Relaxed surfaces of Sc2NiGe6 (Cmmm)

Miller indices refer to the conventional cell with roughly a = 3.8 Å, b = 20.8 Å, c = 3.9 Å. A slab's termination, or an adsorbate's site, needn't be the most stable one. Unless it was free, the lattice is the bulk crystal's, which may come from another functional.

A (010) slab (12 Ge, 2 Ni and 4 Sc atoms), relaxed in r2SCAN with the first 9 atoms held:
18
Lattice="3.8276 0 0 0 3.9107 0 0 0 33.5484" pbc="T T F"
Ge 1.914 1.955 12.706
Ge 0 0 12.753
Ni 0 1.955 14.202
Ge 0 0 15.652
Ge 1.914 1.955 15.699
Sc 1.914 0 17.85
Ge 0 1.955 18.57
Ge 1.914 1.955 20.234
Sc 0 0 20.955
Sc 0 0 7.787
Ge 1.914 1.955 8.023
Ge 0 1.955 9.849
Sc 1.914 0 10.57
Ge 0 1.955 23.11
Ge 1.914 0 23.16
Ni 1.914 1.955 24.539
Ge 1.914 0 26.055
Ge 0 1.955 26.079

A (130) slab (24 Ge, 4 Ni and 8 Sc atoms), relaxed in r2SCAN:
36
Lattice="3.9107 0 0 0 11.8794 0 0 0 27.4321" pbc="T T F"
Ge 1.955 6.974 7.505
Ge 1.955 3.158 7.754
Ge 0 11.687 7.98
Sc 0 8.679 8.601
Ni 1.955 0.978 8.709
Sc 0 5.176 8.733
Ge 0 2.302 9.262
Ge 1.955 10.598 9.558
Ge 1.955 7.076 9.954
Ge 1.955 4.671 10.731
Ge 1.955 1.315 11.076
Ge 0 9.713 11.319
Sc 0 6.853 11.954
Ni 1.955 10.955 12.02
Sc 0 3.201 12.157
Ge 0 0.352 12.72
Ge 1.955 8.73 13.018
Ge 1.955 5.259 13.264
Ge 1.955 2.921 14.168
Ge 1.955 11.329 14.414
Ge 0 7.828 14.712
Sc 0 4.979 15.275
Ni 1.955 9.104 15.413
Sc 0 1.326 15.478
Ge 0 10.346 16.113
Ge 1.955 6.864 16.356
Ge 1.955 3.509 16.701
Ge 1.955 1.104 17.478
Ge 1.955 9.461 17.874
Ge 0 5.878 18.17
Sc 0 3.004 18.699
Ni 1.955 7.201 18.723
Sc 0 11.38 18.831
Ge 0 8.372 19.453
Ge 1.955 5.022 19.678
Ge 1.955 1.206 19.927

A (041) slab (24 Ge, 4 Ni and 8 Sc atoms), relaxed in r2SCAN:
36
Lattice="3.8276 0 0 -1.9138 13.0127 0 0 0 26.0751" pbc="T T F"
Ge 1.913 12.967 7.513
Ge -0.001 5.819 7.657
Ge -0.001 9.593 7.684
Sc 0 2.874 7.975
Ni -0.001 11.813 8.43
Ge 1.913 4.68 8.787
Sc 1.914 7.659 8.907
Ge 1.913 1.099 9.039
Ge 1.913 10.546 9.185
Ge 0 2.348 10.668
Sc 0 5.301 10.809
Ge 0 8.424 10.847
Ge 0 11.855 10.837
Ni 1.914 1.193 11.524
Ge 1.913 7.094 11.891
Ge 1.912 3.572 12.125
Sc 1.914 10.109 12.15
Ge 1.913 12.978 12.383
Ge 0 4.736 13.692
Ge 1.915 1.13 13.95
Sc 0 7.605 13.925
Ge 0.001 10.62 14.184
Ni 1.914 3.508 14.551
Ge 1.913 5.859 15.238
Ge 1.914 9.289 15.228
Sc 1.914 12.413 15.266
Ge 0 2.354 15.407
Ge 0.001 7.168 16.89
Ge 1.915 3.602 17.036
Sc 0 10.054 17.168
Ge 1.915 0.021 17.289
Ni 1.915 5.9 17.645
Sc 0 1.827 18.1
Ge 1.915 8.121 18.391
Ge 1.915 11.895 18.418
Ge 0.001 4.747 18.562

A (110) slab (18 Ge, 3 Ni and 6 Sc atoms), relaxed in r2SCAN with the first 9 atoms held:
27
Lattice="3.9107 0 0 0 10.5745 0 0 0 25.6648" pbc="T T F"
Ge 0 8.803 11.214
Ni 1.955 10.228 11.477
Ge 0 1.079 11.739
Ge 1.955 3.95 12.267
Sc 0 6.294 12.699
Ge 1.955 8.41 13.088
Ge 1.955 0.779 13.63
Sc 0 2.895 14.019
Ge 1.955 5.239 14.45
Ge 0 9.531 7.492
Ni 1.955 0.276 7.928
Ge 0 1.562 7.916
Ge 1.955 4.93 8.442
Sc 0 6.909 8.898
Ge 1.955 8.981 9.324
Ge 1.955 1.568 9.87
Sc 0 3.654 10.17
Ge 1.955 5.897 10.706
Ge 0 8.041 15.128
Ni 1.955 9.527 15.183
Ge 0 0.332 15.613
Ge 1.955 3.275 15.988
Sc 0 5.545 16.566
Ge 1.955 7.917 17.015
Ge 1.955 10.443 17.471
Sc 0 2.198 17.697
Ge 1.955 4.154 18.268

A (151) slab (30 Ge, 5 Ni and 10 Sc atoms), relaxed in r2SCAN:
45
Lattice="5.4721 0 0 1.2211 12.4468 0 0 0 24.7353" pbc="T T F"
Ge 1.249 4.871 7.409
Ge 3.995 4.872 7.451
Ge 1.23 10.227 7.573
Sc 2.481 7.518 7.677
Ge 5.231 8.266 7.809
Ni 2.627 2.935 7.873
Ge 1.221 1.037 8.069
Ge 4.109 1.089 8.09
Sc 3.892 10.869 8.124
Ge 1.267 3.51 9.711
Ge 4.027 3.459 9.711
Sc 5.337 6.089 9.81
Ge 3.939 8.769 9.973
Ni 5.417 1.52 10.159
Ge 2.595 6.639 10.229
Ge 5.287 11.98 10.333
Sc 1.175 9.377 10.353
Ge 2.54 12.008 10.379
Ge 1.35 1.953 12.049
Ge 4.061 1.995 12.089
Sc 2.693 4.546 12.087
Ge 1.26 7.31 12.29
Ni 2.736 0 12.368
Ge 5.433 5.136 12.445
Sc 4 7.901 12.648
Ge 2.632 10.452 12.646
Ge 5.343 10.493 12.686
Ge 4.153 0.439 14.356
Ge 1.406 0.467 14.403
Sc 5.518 3.07 14.383
Ge 4.099 5.808 14.506
Ni 1.276 10.927 14.577
Ge 2.754 3.678 14.763
Sc 1.356 6.357 14.925
Ge 5.426 8.937 15.024
Ge 2.666 8.988 15.025
Sc 2.801 1.578 16.611
Ge 2.585 11.357 16.646
Ge 5.472 11.41 16.667
Ge 1.462 4.18 16.926
Ni 4.066 9.512 16.863
Sc 4.213 4.928 17.059
Ge 5.463 2.22 17.162
Ge 2.699 7.574 17.284
Ge 5.445 7.576 17.327

A (131) slab (60 Ge, 10 Ni and 20 Sc atoms), relaxed in r2SCAN:
90
Lattice="5.4721 0 0 2.5597 22.36 0 0 0 27.6227" pbc="T T F"
Ni 5.495 0.767 7.714
Ge 4.077 21.438 8.145
Ge 2.61 10.521 8.248
Ge 6.572 21.459 8.185
Ge 1.369 7.083 8.345
Ge 5.477 10.437 8.252
Ge 5.398 18.165 8.282
Sc 4.057 7.843 8.727
Sc 2.589 18.906 8.688
Ge 5.375 5.215 8.945
Sc 6.641 15.521 8.936
Ge 3.911 16.316 8.898
Sc 2.624 4.464 8.956
Ge 4.035 1.844 9.148
Ge 1.46 1.815 9.167
Ge 2.627 12.928 9.186
Ge 5.377 12.872 9.158
Ni 5.309 22.314 10.132
Ni 1.282 11.137 10.267
Ge 3.969 20.419 10.626
Ge 2.683 9.304 10.717
Ge 5.419 9.257 10.716
Ge 6.693 20.457 10.659
Ge 2.607 17.243 10.929
Ge 4.067 6.132 10.971
Sc 5.311 17.913 11.203
Sc 5.465 3.421 11.267
Sc 1.293 6.763 11.27
Sc 4.004 14.568 11.261
Ge 2.73 4.073 11.625
Ge 6.739 15.193 11.611
Ge 1.371 0.933 11.779
Ge 4.182 0.896 11.756
Ge 2.718 12.087 11.853
Ge 5.371 12.131 11.863
Ni 4.079 10.185 12.534
Ni 2.634 21.345 12.452
Ge 6.755 19.469 13.237
Ge 2.734 8.315 13.311
Ge 5.465 8.343 13.339
Ge 4.023 19.498 13.261
Ge 1.397 5.107 13.517
Ge 5.413 16.275 13.488
Sc 2.67 16.937 13.701
Sc 4.129 5.784 13.76
Sc 2.8 2.384 13.862
Sc 6.818 13.591 13.922
Ge 5.532 3.061 14.106
Ge 4.075 14.253 14.135
Ge 4.023 22.185 14.284
Ge 6.754 22.213 14.311
Ge 5.465 11.031 14.362
Ge 2.733 11.059 14.386
Ni 5.409 20.343 15.089
Ni 1.382 9.183 15.17
Ge 5.557 7.235 15.843
Ge 4.117 18.398 15.76
Ge 6.77 18.441 15.77
Ge 2.746 7.272 15.866
Ge 4.198 4.096 15.998
Ge 2.749 15.335 16.011
Sc 0.163 1.405 16.353
Sc 1.464 4.747 16.356
Sc 4.177 12.615 16.42
Sc 5.484 15.96 16.362
Ge 2.862 2.036 16.651
Ge 6.881 13.285 16.694
Ge 6.805 21.224 16.906
Ge 4.07 21.271 16.907
Ge 2.795 10.071 16.964
Ge 5.519 10.109 16.997
Ni 2.734 19.391 17.356
Ni 4.179 8.214 17.491
Ge 6.861 17.601 18.436
Ge 2.893 6.324 18.474
Ge 5.468 6.353 18.456
Ge 4.111 17.657 18.465
Ge 1.553 2.953 18.678
Sc 4.304 3.704 18.667
Ge 5.577 14.212 18.725
Sc 2.847 15.007 18.687
Sc 2.871 0.325 18.896
Sc 1.426 11.622 18.935
Ge 5.559 1.085 19.278
Ge 4.09 12.363 19.34
Ge 2.916 9.069 19.438
Ge 6.878 20.007 19.374
Ge 4.011 20.091 19.371
Ge 5.411 9.091 19.478
Ni 1.433 7.401 19.909

A (061) slab (24 Ge, 4 Ni and 8 Sc atoms), relaxed in r2SCAN with the first 15 atoms held:
36
Lattice="3.8276 0 0 -1.9138 15.678 0 0 0 25.7217" pbc="T T F"
Sc 1.914 7.406 10.802
Ge 1.914 15.207 10.844
Ge 1.914 4.361 11.289
Ge 0 11.79 11.751
Ni 0 14.215 11.964
Ge 1.914 0.961 12.176
Ge 0 8.391 12.638
Sc 0 5.346 13.125
Ge 1.914 13.222 13.083
Ge 0 2.456 13.438
Sc 1.914 10.332 13.396
Ge 1.914 7.287 13.883
Ge 0 14.717 14.345
Ni 1.914 1.463 14.558
Ge 1.914 3.888 14.77
Ge 0 2.41 7.302
Sc 1.914 15.17 8.123
Ge 1.914 12.211 8.278
Sc 1.914 4.18 8.427
Ge 1.914 1.406 8.584
Ge 0 8.965 9.148
Ni 0 11.294 9.39
Ge 0 13.673 9.536
Ge 0 5.479 9.936
Ge 1.914 10.214 10.435
Sc 0 2.393 10.515
Ge 0 11.313 15.265
Sc 0 8.355 15.71
Sc 1.914 13.26 15.81
Ge 0 0.467 16.021
Ge 0 5.554 16.072
Ge 1.914 10.398 16.581
Ge 1.914 2.054 16.876
Ni 1.914 4.418 17.121
Ge 1.914 6.756 17.399
Ge 0 3.821 18.262

A (150) slab (24 Ge, 4 Ni and 8 Sc atoms), relaxed in r2SCAN:
36
Lattice="3.9107 0 0 0 14.1323 0 0 0 25.4729" pbc="T T F"
Ge 0 0.288 7.595
Sc 0 11.372 7.735
Ge 1.955 3.607 8.168
Ge 1.955 9.608 8.256
Ni 1.955 1.281 8.574
Ge 1.955 7.179 8.587
Ge 1.955 13.05 8.902
Ge 0 2.429 9.427
Sc 0 5.333 9.551
Sc 0 8.857 10.139
Ge 0 11.802 10.444
Ge 1.955 1.09 10.982
Ge 1.955 6.993 11.116
Ge 1.955 4.465 11.406
Ni 1.955 12.833 11.382
Ge 1.955 10.387 11.659
Ge 0 13.92 12.347
Sc 0 2.698 12.445
Sc 0 6.251 13.027
Ge 0 9.161 13.126
Ge 1.955 12.695 13.814
Ge 1.955 4.484 14.067
Ni 1.955 10.248 14.091
Ge 1.955 1.956 14.357
Ge 1.955 7.859 14.491
Ge 0 11.28 15.029
Sc 0 0.092 15.334
Sc 0 3.616 15.922
Ge 0 6.52 16.046
Ge 1.955 10.031 16.571
Ge 1.955 1.77 16.886
Ni 1.955 7.668 16.898
Ge 1.955 13.473 17.217
Ge 1.955 5.342 17.305
Sc 0 11.71 17.738
Ge 0 8.661 17.878

A (021) slab (18 Ge, 3 Ni and 6 Sc atoms), relaxed in r2SCAN with the first 11 atoms held:
27
Lattice="3.8276 0 0 -1.9138 11.1108 0 0 0 25.8617" pbc="T T F"
Sc 0 4.791 11.11
Ge 1.914 10.399 11.091
Ge 1.914 2.733 11.884
Ge 0 7.711 12.102
Ge 1.914 6.153 12.687
Ge 1.914 0.02 12.904
Ge 0 3.465 13.698
Sc 1.914 9.073 13.678
Ni 1.914 2.065 14.225
Ge 0 0.664 14.751
Sc 0 6.167 14.771
Sc 0 3.321 7.779
Ge 1.914 1.15 8.217
Ge 0 6.241 8.268
Ge 1.914 4.81 9
Ge 0 9.899 9.144
Ge 0 2.003 10.042
Sc 1.914 7.7 9.977
Ni 1.914 0.708 10.644
Ge 1.914 4.173 15.528
Ge 0 8.944 15.788
Ge 1.914 1.29 16.586
Ge 1.914 7.509 16.561
Sc 1.914 10.408 17.138
Ge 0 4.609 17.477
Ni 1.914 3.316 17.714
Ge 0 1.948 18.35

A (170) slab (30 Ge, 5 Ni and 10 Sc atoms), relaxed in r2SCAN with the first 18 atoms held:
45
Lattice="3.9107 0 0 0 16.9595 0 0 0 27.141" pbc="T T F"
Ge 1.955 0.918 11.513
Ge 1.955 13.018 11.496
Ni 1.955 15.448 11.505
Sc 0 8.676 12.144
Ge 1.955 4.19 12.608
Ge 0 16.336 12.65
Ge 1.955 6.722 12.749
Ge 0 11.536 12.707
Sc 0 2.237 13.213
Ge 1.955 9.995 13.844
Ni 1.955 12.424 13.852
Ge 1.955 14.854 13.86
Sc 0 5.652 14.491
Ge 1.955 1.167 14.955
Ge 0 13.313 14.997
Ge 1.955 3.699 15.096
Ge 0 8.512 15.054
Sc 0 16.173 15.56
Sc 0 14.56 7.682
Ge 1.955 10.268 7.915
Ge 1.955 12.736 7.922
Ge 0 0.683 8.061
Sc 0 8.514 8.764
Ge 1.955 3.86 9.125
Ge 1.955 16.051 9.092
Ni 1.955 1.49 9.179
Sc 0 11.749 9.706
Ge 0 2.504 10.231
Ge 1.955 7.203 10.194
Ge 1.955 9.786 10.432
Ge 0 14.574 10.418
Sc 0 5.263 10.923
Ni 1.955 9.443 16.176
Ge 1.955 11.849 16.221
Ge 1.955 7.027 16.256
Sc 0 2.572 16.81
Ge 1.955 0.585 17.424
Ge 0 5.332 17.446
Ge 1.955 15.112 17.357
Ge 0 10.327 17.57
Sc 0 13.272 17.717
Ni 1.955 6.365 18.548
Ge 1.955 8.774 18.536
Ge 1.955 4.011 18.6
Ge 0 6.939 19.663
